Relaxed structures: FrY2F7

In FrY2F7, one F atom in 21 (site 2 of 3) was replaced by O or S. All runs used one cell of 30 atoms, in which the atoms and the lattice relaxed.

FrY2F7 (Cmmm), relaxed in r2SCAN+D3(BJ):
{"group": "Cmmm", "cell": {"a": 6.983, "b": 11.619, "c": 4.395}, "sites": [["F", "2c", 0, 0.5, 0.5], ["F", "4i", 0, 0.302, 0], ["F", "8q", 0.1888, 0.15, 0.5], ["Fr", "2a", 0, 0, 0], ["Y", "4j", 0, 0.3091, 0.5]]}

O substituting for F (site 2 of 3) in FrY2F7 (Cmmm), 1 in 21, spin-polarized, relaxed in HSE06:
30
Lattice="-3.5062 -5.8557 -4.4405 -3.5062 5.8557 -4.4405 7.0112 0 -4.4395" pbc="T T T"
F 1.325 1.771 -11.059
F 1.315 -1.776 -10.968
F -3.512 -0.002 -11.035
F -0.039 -3.572 -8.879
Fr -6.887 -0.014 -8.887
Fr -0.126 -0.014 -8.875
F -0.04 3.547 -8.914
F -2.187 4.08 -6.767
F 2.189 4.08 -6.792
F -2.184 -4.075 -6.702
F 2.179 -4.084 -6.701
Y 0 -3.623 -6.661
Y 3.505 -2.227 -6.66
F 1.319 -1.775 -6.681
F -3.501 -0.002 -6.727
F 3.505 0.001 -6.66
F 1.318 1.778 -6.656
Y -3.507 2.232 -6.66
Y 3.505 2.227 -6.66
Y 0.002 3.633 -6.721
Y -3.509 -2.223 -6.6
F -1.32 -1.776 -6.554
F -1.323 1.781 -6.619
F 0 -3.597 -4.44
F -3.467 -2.308 -4.407
Fr 0 0.01 -4.44
F -3.468 2.283 -4.442
O 0 3.644 -4.44
F -1.32 -1.775 -2.199
F -1.319 1.778 -2.224

O substituting for F (site 2 of 3) in FrY2F7 (Cmmm), 1 in 21, spin-polarized, relaxed in PBEsol:
30
Lattice="-3.4855 -5.7773 -4.4114 -3.4855 5.7773 -4.4114 6.9672 0 -4.4083" pbc="T T T"
F 1.315 1.726 -10.956
F 1.303 -1.73 -10.856
F -3.491 -0.003 -10.877
F -0.076 3.453 -8.852
F -0.049 -3.508 -8.819
Fr -6.784 -0.011 -8.832
Fr -0.189 -0.011 -8.811
F -3.483 -0.003 -6.767
F 2.176 4.047 -6.784
F 2.164 -4.051 -6.684
F -2.17 -4.038 -6.695
F 1.309 -1.728 -6.656
Y 0.002 3.575 -6.667
F -2.176 4.047 -6.736
Y 0 -3.56 -6.616
Y -3.49 -2.203 -6.565
Y 3.482 -2.209 -6.615
F 3.482 0.001 -6.615
F 1.305 1.735 -6.596
Y -3.488 2.217 -6.616
Y 3.482 2.209 -6.615
F -1.312 -1.731 -6.496
F -1.318 1.739 -6.537
F -0.001 -3.503 -4.41
F -3.412 -2.324 -4.38
Fr -0.001 0.009 -4.41
F -3.439 2.269 -4.413
O -0.001 3.578 -4.41
F -1.311 -1.728 -2.165
F -1.308 1.735 -2.225

O substituting for F (site 2 of 3) in FrY2F7 (Cmmm), 1 in 21, spin-polarized, relaxed in r2SCAN:
30
Lattice="-3.4969 -5.8146 -4.4371 -3.4969 5.8146 -4.4371 6.9908 0 -4.4347" pbc="T T T"
F -3.503 -0.002 -10.955
F 1.319 1.743 -11.02
F 1.309 -1.747 -10.926
F -0.054 -3.527 -8.872
Fr -6.808 -0.012 -8.881
Fr -0.188 -0.012 -8.866
F -0.073 3.481 -8.906
F -3.492 -0.002 -6.792
F -2.18 4.068 -6.772
F 2.183 4.068 -6.818
F -2.177 -4.059 -6.719
F 2.173 -4.072 -6.724
Y 0 -3.587 -6.656
Y 3.494 -2.22 -6.654
F 1.314 -1.743 -6.691
F 3.494 0.001 -6.654
Y -3.499 2.228 -6.654
Y 3.494 2.22 -6.654
Y 0.002 3.599 -6.714
Y -3.501 -2.216 -6.596
F -1.322 1.755 -6.591
F 1.312 1.75 -6.65
F -1.319 -1.746 -6.538
F -0.001 -3.526 -4.436
F -3.426 -2.333 -4.404
Fr -0.001 0.009 -4.436
F -3.445 2.287 -4.438
O -0.001 3.588 -4.436
F -1.316 -1.743 -2.181
F -1.314 1.75 -2.223

O substituting for F (site 2 of 3) in FrY2F7 (Cmmm), 1 in 21, spin-polarized, relaxed in r2SCAN+D3(BJ):
30
Lattice="-3.4888 -5.7899 -4.4279 -3.4888 5.7899 -4.4279 6.9749 0 -4.4257" pbc="T T T"
F 1.317 1.729 -10.984
F 1.307 -1.732 -10.889
F -3.493 -0.002 -10.91
F -0.064 -3.511 -8.854
Fr -6.767 -0.012 -8.862
F -0.086 3.461 -8.888
Fr -0.212 -0.012 -8.848
F -3.487 -0.002 -6.801
F -2.175 4.057 -6.766
F 2.178 4.058 -6.819
F 2.167 -4.061 -6.724
F -2.171 -4.047 -6.714
F 1.31 -1.729 -6.683
Y 0.002 3.583 -6.7
Y 0 -3.57 -6.642
Y -3.493 -2.207 -6.582
Y 3.487 -2.211 -6.64
F 3.487 0.001 -6.64
F -1.319 1.743 -6.569
F 1.308 1.737 -6.64
Y -3.491 2.22 -6.64
Y 3.487 2.212 -6.64
F -1.316 -1.733 -6.517
F -0.001 -3.507 -4.427
F -3.405 -2.328 -4.394
Fr -0.001 0.01 -4.427
F -3.427 2.279 -4.429
O -0.001 3.572 -4.427
F -1.312 -1.729 -2.171
F -1.31 1.737 -2.215

S substituting for F (site 2 of 3) in FrY2F7 (Cmmm), 1 in 21, spin-polarized, relaxed in HSE06:
30
Lattice="-3.4906 -5.7826 -4.5541 -3.4906 5.7826 -4.5541 6.9948 0 -4.5655" pbc="T T T"
F 1.349 1.663 -11.464
F 1.346 -1.741 -11.309
F 0.071 3.33 -9.243
F -0.026 -3.41 -9.136
S -3.486 -1.324 -9.112
Fr 0.072 -0.059 -9.115
Fr 3.441 5.723 -9.121
F 3.442 -2.453 -8.992
Y -0.005 3.575 -7.111
F -1.305 1.71 -6.956
Y 0.002 -3.643 -6.854
F 1.321 1.743 -6.86
F -2.174 4.004 -6.902
F 2.167 4.041 -6.926
F 2.164 -4.119 -6.771
Y 3.502 -2.264 -6.841
F -1.308 -1.778 -6.768
F 1.326 -1.799 -6.833
F 3.502 -0.027 -6.841
Y -3.483 2.139 -6.815
Y 3.502 2.204 -6.841
F -2.177 -4.072 -6.714
Y -3.476 -2.208 -6.559
F -3.449 -0.002 -6.182
F 0.005 -3.574 -4.558
Fr 0.005 0.026 -4.558
F -3.456 2.373 -4.534
F 3.458 -0.002 -2.934
F -1.317 -1.799 -2.283
F -1.312 1.743 -2.256

S substituting for F (site 2 of 3) in FrY2F7 (Cmmm), 1 in 21, spin-polarized, relaxed in PBEsol:
30
Lattice="-3.4631 -5.6919 -4.4824 -3.4631 5.6919 -4.4824 6.9515 0 -4.5026" pbc="T T T"
F 1.349 1.587 -11.314
F 1.351 -1.683 -11.197
F 0.099 3.212 -9.078
F 0.032 -3.321 -8.998
S -3.455 -1.053 -8.972
Fr 0.126 -0.06 -8.969
F 3.473 2.371 -8.965
F 3.406 -2.48 -8.885
Y -0.003 3.517 -6.957
Y 0.01 -3.608 -6.754
F -1.286 1.652 -6.83
F 2.154 4.009 -6.766
Y 3.484 -2.258 -6.74
F 1.325 -1.773 -6.726
F -1.291 -1.741 -6.742
F 3.484 -0.038 -6.74
F 1.312 1.703 -6.681
Y -3.456 2.084 -6.707
Y 3.484 2.178 -6.74
F -2.155 3.951 -6.718
F 2.156 -4.104 -6.649
F -2.161 -4.04 -6.63
Y -3.444 -2.175 -6.504
F -3.408 -0.017 -5.973
F 0.008 -3.419 -4.489
Fr 6.843 -0.06 -4.512
Fr 0.008 -0.043 -4.489
F 3.425 -0.017 -3.005
F -1.308 -1.773 -2.252
F -1.295 1.703 -2.297

S substituting for F (site 2 of 3) in FrY2F7 (Cmmm), 1 in 21, spin-polarized, relaxed in r2SCAN:
30
Lattice="-3.4678 -5.7272 -4.4999 -3.4678 5.7272 -4.4999 6.9805 0 -4.5352" pbc="T T T"
F 1.37 1.591 -11.408
F 1.371 -1.695 -11.268
F 0.171 3.243 -9.123
F 0.071 -3.35 -9.04
S -3.453 -1.022 -9.012
Fr 0.228 -0.063 -9.004
F 3.471 2.377 -9.019
F 3.372 -2.485 -8.936
Y 0.005 3.547 -6.993
F -1.279 1.665 -6.896
Y 0.019 -3.641 -6.78
Y 3.505 -2.28 -6.779
F -1.282 -1.761 -6.784
F 3.505 -0.04 -6.779
Y 3.505 2.192 -6.779
F 2.171 4.032 -6.791
F 2.173 -4.136 -6.65
F 1.343 -1.798 -6.735
F 1.326 1.725 -6.69
Y -3.457 2.086 -6.744
F -2.156 3.966 -6.739
F -2.158 -4.063 -6.627
Y -3.443 -2.18 -6.531
F -3.402 -0.019 -5.973
Fr 6.782 -0.063 -4.554
F 0.015 -3.414 -4.512
Fr 0.015 -0.049 -4.512
F 3.432 -0.019 -3.05
F -1.313 -1.798 -2.289
F -1.296 1.725 -2.333

S substituting for F (site 2 of 3) in FrY2F7 (Cmmm), 1 in 21, spin-polarized, relaxed in r2SCAN+D3(BJ):
30
Lattice="-3.4502 -5.6934 -4.4642 -3.4502 5.6934 -4.4642 6.9664 0 -4.5157" pbc="T T T"
F 1.384 1.558 -11.355
F 1.387 -1.672 -11.223
F 0.22 3.206 -9.05
F 0.117 -3.324 -8.976
F 3.443 2.369 -8.967
F 3.34 -2.488 -8.893
S -3.428 -0.91 -8.946
Fr 0.293 -0.063 -8.936
F -1.263 1.642 -6.865
Y 0.013 3.53 -6.927
F -1.266 -1.752 -6.778
Y 0.029 -3.634 -6.729
Y 3.505 -2.282 -6.739
F 1.352 -1.795 -6.672
F 3.505 -0.045 -6.739
Y -3.435 2.059 -6.698
Y 3.505 2.183 -6.739
F 2.173 4.021 -6.72
F -2.143 -4.051 -6.562
F 2.176 -4.135 -6.588
F 1.331 1.716 -6.604
F -2.14 3.941 -6.649
Y -3.419 -2.164 -6.5
F -3.369 -0.027 -5.879
F 0.022 -3.343 -4.481
Fr 0.022 -0.064 -4.481
Fr 6.717 -0.063 -4.542
F 3.413 -0.027 -3.084
F -1.287 1.716 -2.359
F -1.308 -1.795 -2.291
